Relaxed structures: Fmmm Rb2P3(011) on Fd-3m Ge(100)

1 cell of Rb2P3(011) on 5 of Ge(100), with [01-1] along [01-3]; the film is strained by +2.6% and −0.2% in the plane and −0.6% along its normal. The learned potential PET-MAD placed the film on the substrate, for up to three pairs of terminations. DFT then relaxed up to 6 Å on each side of the interface, with the rest of the substrate held and the rest of the film rigid, and the same atoms of each slab alone.

The interface (80 Ge, 10 H, 36 P and 24 Rb atoms), relaxed in r2SCAN+rVV10:
150
Lattice="4.0008 8.0016 0 -8.0016 4.0008 0 0 0 60.48" pbc="T T F"
H -2.807 2.016 6.978
H -1.188 2.007 6.983
H -6.807 6.016 6.978
H -5.189 6.008 6.983
H -2.807 6.016 6.978
H -1.188 6.008 6.983
H 1.194 6.016 6.978
H 2.812 6.008 6.983
H -2.807 10.017 6.978
H -1.188 10.009 6.983
Ge -3.996 2.009 7.922
Ge 0.005 2.009 7.922
Ge -3.996 6.01 7.922
Ge 0.005 6.01 7.922
Ge -3.996 10.011 7.922
Ge 0.003 0.008 9.3
Ge -3.997 4.009 9.3
Ge 0.003 4.009 9.3
Ge -3.997 8.01 9.3
Ge 0.003 8.01 9.3
Ge -5.998 4.005 10.709
Ge -1.997 4.005 10.709
Ge 2.004 4.005 10.709
Ge -1.997 8.006 10.709
Ge 2.004 8.006 10.709
Ge -1.999 2.005 12.13
Ge -6 6.005 12.13
Ge -1.999 6.005 12.13
Ge 2.001 6.005 12.13
Ge -2 10.006 12.13
Ge -4.001 2 13.546
Ge 0 2 13.546
Ge -4.001 6.001 13.546
Ge 0 6.001 13.546
Ge -4.001 10.002 13.546
Ge 0 0 14.961
Ge -4.001 4.001 14.961
Ge 0 4.001 14.961
Ge -4.001 8.002 14.961
Ge 0 8.002 14.961
Ge -6.001 4.001 16.375
Ge -2 4.001 16.375
Ge 2 4.001 16.375
Ge -2 8.002 16.375
Ge 2 8.002 16.375
Ge -2 2 17.79
Ge -6.001 6.001 17.79
Ge -2 6.001 17.79
Ge 2 6.001 17.79
Ge -2 10.002 17.79
Ge -4.001 2 19.204
Ge 0 2 19.204
Ge -4.001 6.001 19.204
Ge 0 6.001 19.204
Ge -4.001 10.002 19.204
Ge 0 0 20.619
Ge -4.001 4.001 20.619
Ge 0 4.001 20.619
Ge -4.001 8.002 20.619
Ge 0 8.002 20.619
Ge -6.001 4.001 22.033
Ge -2 4.001 22.033
Ge 2 4.001 22.033
Ge -2 8.002 22.033
Ge 2 8.002 22.033
Ge -2 2 23.448
Ge -6.001 6.001 23.448
Ge -2 6.001 23.448
Ge 2 6.001 23.448
Ge -2 10.002 23.448
Ge 0.002 1.945 24.834
Ge -4.005 9.848 24.848
Ge -4.004 2.084 24.855
Ge -3.995 5.99 24.898
Ge -0.006 5.997 24.876
Ge -3.981 11.867 26.127
Ge -0.098 8.081 26.191
Ge 0.012 3.929 26.265
Ge -3.977 4.039 26.378
Ge -3.996 7.91 26.429
Ge 1.976 7.952 27.42
Ge -6.085 3.88 27.652
Ge 1.921 3.888 27.845
Ge -1.893 4.07 27.8
Ge -1.949 7.981 27.818
Ge 1.295 6.071 28.843
Ge -1.378 1.805 28.867
Ge -6.885 5.752 29.05
Ge -1.643 10.03 29.206
Ge -1.297 6.068 29.288
P 2.437 6.703 30.837
P 1.754 8.789 30.877
P -3.275 10.61 30.866
Rb -3.363 3.866 31.003
P -6.499 4.664 31.227
Rb -4.186 7.4 31.258
Rb 0.062 4.562 31.999
P -1.574 1.661 32.7
P 0.64 1.491 32.99
Rb -0.85 8.71 33.215
Rb 3.074 6.653 34.1
P -2.342 5.872 34.466
P -3.584 7.556 35.016
P -0.267 5.878 35.097
Rb -1.532 2.521 35.68
Rb -5.499 4.502 35.684
P 0.551 7.496 36.27
P -2.777 9.134 36.269
P -0.709 9.139 36.856
Rb 1.945 4.431 37.411
Rb -2.184 6.166 37.929
P 0.466 1.456 38.489
P -0.789 3.107 39.066
P -5.463 5.466 39.072
Rb 1.294 8.085 39.663
Rb -2.741 10.105 39.659
P 0.014 4.716 40.248
P -4.659 7.078 40.249
P 2.083 4.72 40.835
Rb -3.265 4.014 41.39
Rb 0.607 1.747 41.909
P -0.743 9.04 42.469
P -1.998 10.691 43.045
P 1.33 9.049 43.052
Rb 0.05 5.686 43.639
Rb -3.916 7.667 43.643
P -1.868 2.66 44.229
P -5.196 4.298 44.228
P -3.127 4.302 44.815
Rb 3.527 7.597 45.37
Rb -0.602 9.331 45.888
P 2.049 4.621 46.448
P 0.794 6.272 47.025
P -3.88 8.632 47.031
Rb -1.124 3.249 47.622
Rb -5.159 5.269 47.618
P 1.606 7.899 48.186
P -3.061 10.263 48.18
P 3.662 7.869 48.855
Rb -1.724 7.097 49.252
Rb 2.184 4.902 49.831
P -3.124 4.284 50.431
P -1.112 4.183 51.219
P -4.413 5.832 51.218
Rb 1.514 8.972 51.433
Rb -2.162 10.806 51.431
P -0.245 5.942 52.104
P -3.519 7.559 52.131
P -1.469 7.582 52.67
Rb 1.408 3.37 53.461

The strained slab of Fmmm Rb2P3(011) alone (36 P and 24 Rb atoms), relaxed in r2SCAN+rVV10:
60
Lattice="4.0008 8.0016 0 -8.0016 4.0008 0 0 0 38.4" pbc="T T F"
Rb -4.171 2.134 7.399
P 2.75 5.973 8.104
P 1.498 7.571 8.786
P -3.223 9.929 8.788
Rb -0.238 4.536 9.415
Rb -4.608 6.719 9.41
P -1.64 1.362 9.64
P -6.305 3.693 9.643
P 0.391 1.254 10.429
Rb -0.926 8.624 11.007
Rb 2.99 6.451 11.549
P -2.417 5.622 12.061
P -3.675 7.272 12.649
P -0.343 5.624 12.657
Rb -1.623 2.275 13.226
Rb -5.59 4.255 13.23
P 0.46 7.25 13.816
P -2.868 8.888 13.816
P -0.799 8.892 14.402
Rb 1.854 4.185 14.957
Rb -2.275 5.919 15.476
P 0.375 1.21 16.036
P -0.879 2.86 16.612
P -5.553 5.22 16.619
Rb 1.203 7.838 17.21
Rb -2.832 9.859 17.206
P -0.077 4.47 17.795
P -4.75 6.832 17.796
P 1.992 4.474 18.382
Rb -3.356 3.768 18.937
Rb 0.517 1.501 19.455
P -0.834 8.793 20.015
P 1.239 8.803 20.598
P -2.088 10.444 20.592
Rb -0.04 5.44 21.185
Rb -4.007 7.421 21.189
P -1.958 2.414 21.775
P -5.286 4.052 21.774
P -3.218 4.056 22.361
Rb 3.437 7.351 22.916
Rb -0.692 9.085 23.435
P 1.958 4.375 23.995
P 0.704 6.026 24.571
P -3.97 8.385 24.577
Rb -1.215 3.002 25.168
Rb -5.25 5.022 25.165
P 1.515 7.653 25.732
P -3.152 10.016 25.726
P 3.571 7.622 26.401
Rb -1.815 6.851 26.798
Rb 2.094 4.656 27.378
P -3.215 4.037 27.977
P -1.203 3.937 28.765
P -4.504 5.585 28.764
Rb 1.424 8.726 28.979
Rb -2.253 10.559 28.977
P -0.336 5.696 29.65
P -3.609 7.312 29.678
P -1.559 7.336 30.216
Rb 1.318 3.123 31.008

The interface (80 Ge, 10 H, 36 P and 24 Rb atoms), relaxed in r2SCAN+rVV10:
150
Lattice="4.0008 8.0016 0 -8.0016 4.0008 0 0 0 60.48" pbc="T T F"
H -2.807 2.016 6.644
H -1.188 2.007 6.649
H -6.807 6.016 6.644
H -5.189 6.008 6.649
H -2.807 6.016 6.644
H -1.188 6.008 6.649
H 1.194 6.016 6.644
H 2.812 6.008 6.649
H -2.807 10.017 6.644
H -1.188 10.009 6.649
Ge -3.996 2.009 7.588
Ge 0.005 2.009 7.588
Ge -3.996 6.01 7.588
Ge 0.005 6.01 7.588
Ge -3.996 10.011 7.588
Ge 0.003 0.008 8.965
Ge -3.997 4.009 8.965
Ge 0.003 4.009 8.965
Ge -3.997 8.01 8.965
Ge 0.003 8.01 8.965
Ge -5.998 4.005 10.374
Ge -1.997 4.005 10.374
Ge 2.004 4.005 10.374
Ge -1.997 8.006 10.374
Ge 2.004 8.006 10.374
Ge -1.999 2.005 11.795
Ge -6 6.005 11.795
Ge -1.999 6.005 11.795
Ge 2.001 6.005 11.795
Ge -2 10.006 11.795
Ge -4.001 2 13.212
Ge 0 2 13.212
Ge -4.001 6.001 13.212
Ge 0 6.001 13.212
Ge -4.001 10.002 13.212
Ge 0 0 14.627
Ge -4.001 4.001 14.627
Ge 0 4.001 14.627
Ge -4.001 8.002 14.627
Ge 0 8.002 14.627
Ge -6.001 4.001 16.041
Ge -2 4.001 16.041
Ge 2 4.001 16.041
Ge -2 8.002 16.041
Ge 2 8.002 16.041
Ge -2 2 17.456
Ge -6.001 6.001 17.456
Ge -2 6.001 17.456
Ge 2 6.001 17.456
Ge -2 10.002 17.456
Ge -4.001 2 18.87
Ge 0 2 18.87
Ge -4.001 6.001 18.87
Ge 0 6.001 18.87
Ge -4.001 10.002 18.87
Ge 0 0 20.285
Ge -4.001 4.001 20.285
Ge 0 4.001 20.285
Ge -4.001 8.002 20.285
Ge 0 8.002 20.285
Ge -6.001 4.001 21.699
Ge -2 4.001 21.699
Ge 2 4.001 21.699
Ge -2 8.002 21.699
Ge 2 8.002 21.699
Ge -2 2 23.114
Ge -6.001 6.001 23.114
Ge -2 6.001 23.114
Ge 2 6.001 23.114
Ge -2 10.002 23.114
Ge 0.009 2.078 24.482
Ge -0.012 6.052 24.549
Ge -3.995 9.929 24.5
Ge -4.003 2.025 24.562
Ge -4.001 5.888 24.551
Ge -7.882 4.018 25.732
Ge -4.053 7.893 25.899
Ge -0.009 4.056 25.956
Ge -0.084 8.054 25.998
Ge -3.991 3.944 26.131
Ge 2.147 8.072 27.118
Ge -6.123 3.999 27.426
Ge -6.026 7.9 27.369
Ge -2.175 8.01 27.428
Ge -1.89 4.038 27.552
Ge 2.681 6.063 28.368
Ge -0.93 1.888 28.58
Ge -2.888 10.047 28.83
Ge -6.426 6.004 28.922
Ge -2.206 6.026 29.024
Rb 0.001 9.263 29.368
P -0.171 5.987 30.457
P 1.963 6.59 30.566
P -1.263 0.696 30.804
Rb -4.225 7.805 31.235
Rb -5.642 3.91 31.565
P -2.572 1.74 32.24
P -1.099 6.942 32.164
P -0.362 8.786 32.847
Rb 0.199 3.447 33.018
Rb 2.555 7.115 33.883
P -4.915 5.893 34.342
P -6.597 4.675 34.904
P -4.913 7.972 34.892
Rb -3.555 2.749 35.499
Rb -1.57 6.714 35.503
P -0.205 1.479 36.09
P 1.475 4.787 36.089
P -0.183 3.548 36.676
Rb -3.482 10.193 37.23
Rb -5.22 6.057 37.749
P -0.514 8.7 38.309
P -4.501 2.772 38.885
P -2.178 7.464 38.892
Rb -1.152 1.504 39.483
Rb 0.864 5.541 39.479
P -6.109 3.578 40.068
P -3.788 8.272 40.069
P -3.766 10.341 40.655
Rb -3.064 4.984 41.21
Rb -0.802 8.848 41.728
P -0.096 3.49 42.288
P -1.76 2.254 42.871
P -0.083 5.564 42.865
Rb -6.72 4.332 43.458
Rb -4.736 8.297 43.462
P -3.37 3.062 44.048
P -1.691 6.369 44.047
P -3.348 5.131 44.634
Rb 1.354 7.775 45.189
Rb -0.384 3.639 45.708
P -3.679 10.283 46.268
P -7.667 4.355 46.844
P -5.343 9.046 46.85
Rb -4.318 3.087 47.442
Rb -2.302 7.124 47.438
P -1.289 1.166 48
P 1.029 5.859 47.996
P 1.071 7.918 48.628
Rb -6.173 6.538 49.051
Rb -3.933 10.417 49.731
P -3.365 5.136 50.345
P -4.986 3.852 50.99
P -3.313 7.2 51.002
Rb -1.95 2.033 51.234
Rb -0.037 5.867 51.235
P -6.727 4.721 51.933
P -5.054 8.054 51.952
P 1.249 2.819 52.367
Rb -4.108 5.481 53.771

The strained slab of Fmmm Rb2P3(011) alone (36 P and 24 Rb atoms), relaxed in r2SCAN+rVV10:
60
Lattice="4.0008 8.0016 0 -8.0016 4.0008 0 0 0 38.4" pbc="T T F"
Rb 0.139 8.306 6.981
P 2.837 6.967 8.28
P -1.182 1.065 8.756
P 1.152 5.72 8.766
Rb -5.952 3.753 9.459
Rb -3.866 7.921 9.454
P -2.931 1.952 9.68
P -0.609 6.584 9.688
P -0.566 8.667 10.332
Rb 0.027 3.371 10.949
Rb 2.243 7.268 11.587
P -4.964 5.861 12.089
P -6.62 4.616 12.685
P -4.94 7.933 12.684
Rb -3.594 2.709 13.239
Rb -1.609 6.674 13.243
P -0.243 1.439 13.829
P 1.436 4.746 13.828
P -0.221 3.508 14.415
Rb -3.521 10.153 14.97
Rb -5.259 6.016 15.488
P -0.552 8.66 16.048
P -4.54 2.732 16.625
P -2.216 7.424 16.631
Rb -1.191 1.464 17.222
Rb 0.825 5.501 17.218
P -6.148 3.538 17.807
P -3.826 8.232 17.808
P -3.804 10.301 18.394
Rb -3.103 4.944 18.949
Rb -0.84 8.808 19.468
P -0.135 3.45 20.028
P -1.799 2.214 20.61
P -0.122 5.524 20.604
Rb -6.759 4.292 21.198
Rb -4.774 8.257 21.202
P -3.409 3.022 21.788
P -1.729 6.329 21.787
P -3.387 5.091 22.374
Rb 1.316 7.735 22.929
Rb -0.423 3.598 23.447
P -3.718 10.243 24.007
P -7.706 4.314 24.584
P -5.382 9.006 24.59
Rb -4.357 3.047 25.181
Rb -2.341 7.084 25.177
P -1.327 1.126 25.74
P 0.99 5.819 25.735
P 1.032 7.878 26.367
Rb -6.211 6.498 26.791
Rb -3.972 10.377 27.471
P -3.404 5.096 28.084
P -5.025 3.812 28.73
P -3.351 7.16 28.741
Rb -1.989 1.993 28.973
Rb -0.075 5.826 28.975
P -6.765 4.681 29.673
P -5.093 8.014 29.692
P 1.21 2.779 30.107
Rb -4.146 5.441 31.511
